Relaxed point defects in In5SnTeSb3 (C2221)

Each is one defect in a periodic cell, named by the atoms that it adds and removes. Nearby atoms may have rearranged, and its site needn't be the most stable one. Unless it was free, the lattice is the bulk crystal's, which may come from another functional.

One Sn vacancy (In40Sb24Sn7Te8, charge +1, atomic moments summing to 0.5 μB), relaxed in r2SCAN+rVV10:
79
Lattice="0 0 -13.1275 13.0042 0 -6.5637 3.251 -16.4661 0" pbc="T T T"
Sb 13.017 -4.994 -18.054
Sb 12.908 -11.447 -17.917
Te 9.912 -1.518 -17.914
In 11.16 -13.174 -16.462
In 15.068 -16.055 -16.363
In 11.438 -6.62 -16.372
In 8.125 -3.32 -16.352
In 14.709 -9.865 -16.347
Te 6.512 -14.78 -14.762
Te 12.959 -14.752 -14.769
Sb 9.739 -11.434 -14.752
Sb 6.489 -8.287 -14.762
Sb 9.782 -4.979 -14.757
Sn 6.544 -1.697 -14.757
Sn 13.055 -1.651 -14.838
Sb 13.05 -8.239 -14.7
In 1.599 -6.615 -13.164
In 8.122 -6.626 -13.157
In 4.979 -3.384 -13.21
In 11.447 -3.288 -13.217
In 8.18 -13.074 -13.076
In 14.709 -13.077 -13.135
In 11.372 -9.835 -13.08
In 7.996 -0.013 -13.103
In 4.906 -9.871 -13.018
In 4.733 -16.043 -12.716
Sn 9.714 -14.802 -11.509
Sb 13.02 -11.509 -11.496
Sb 9.685 -8.261 -11.457
Sb 3.232 -8.201 -11.478
Sb 6.512 -5.012 -11.482
Te 3.279 -1.667 -11.501
Sb 6.305 -11.741 -11.433
Sb 12.991 -4.862 -11.399
Te 9.779 -1.664 -11.442
In 4.443 -13.889 -10.404
In 11.274 -13.127 -9.952
In 8.013 -9.986 -9.896
In 14.652 -9.842 -9.906
In 4.879 -6.608 -9.814
In 11.357 -6.601 -9.839
In 1.6 -3.358 -9.817
In 8.066 -3.381 -9.782
In 5.052 -0.043 -9.822
In 11.597 -0.001 -9.805
Sb 3.337 -11.75 -8.456
Te 6.422 -14.843 -8.333
Te 12.985 -14.79 -8.182
Sb 9.737 -11.496 -8.226
Sb 6.501 -8.288 -8.22
Sb 12.997 -8.274 -8.231
Sb 3.272 -4.947 -8.179
Sb 9.794 -4.936 -8.167
Sn 6.572 -1.682 -8.183
Sn 13.069 -1.435 -7.911
In 14.333 -12.683 -6.832
In 4.84 -9.998 -6.698
In 8.144 -13.155 -6.587
In 11.322 -9.84 -6.568
In 8.135 -6.611 -6.594
In 4.999 -3.341 -6.609
In 11.464 -3.262 -6.556
In 1.534 -0.044 -6.566
In 1.614 -6.517 -6.506
In 8.031 -0.068 -6.462
Sn 3.21 -14.827 -5.003
Sn 9.662 -14.839 -4.971
Sb 6.484 -11.531 -4.962
Sb 3.286 -8.254 -5.012
Sb 9.754 -8.196 -4.897
Sb 6.553 -4.987 -4.913
Te 3.258 -1.704 -4.882
In 4.812 -13.223 -3.416
In 8.108 -9.873 -3.327
In 4.901 -6.634 -3.301
In 5.018 -0.039 -3.249
In 1.531 -3.197 -3.04
Sb 3.368 -11.452 -1.699
Sb 3.247 -4.989 -1.659
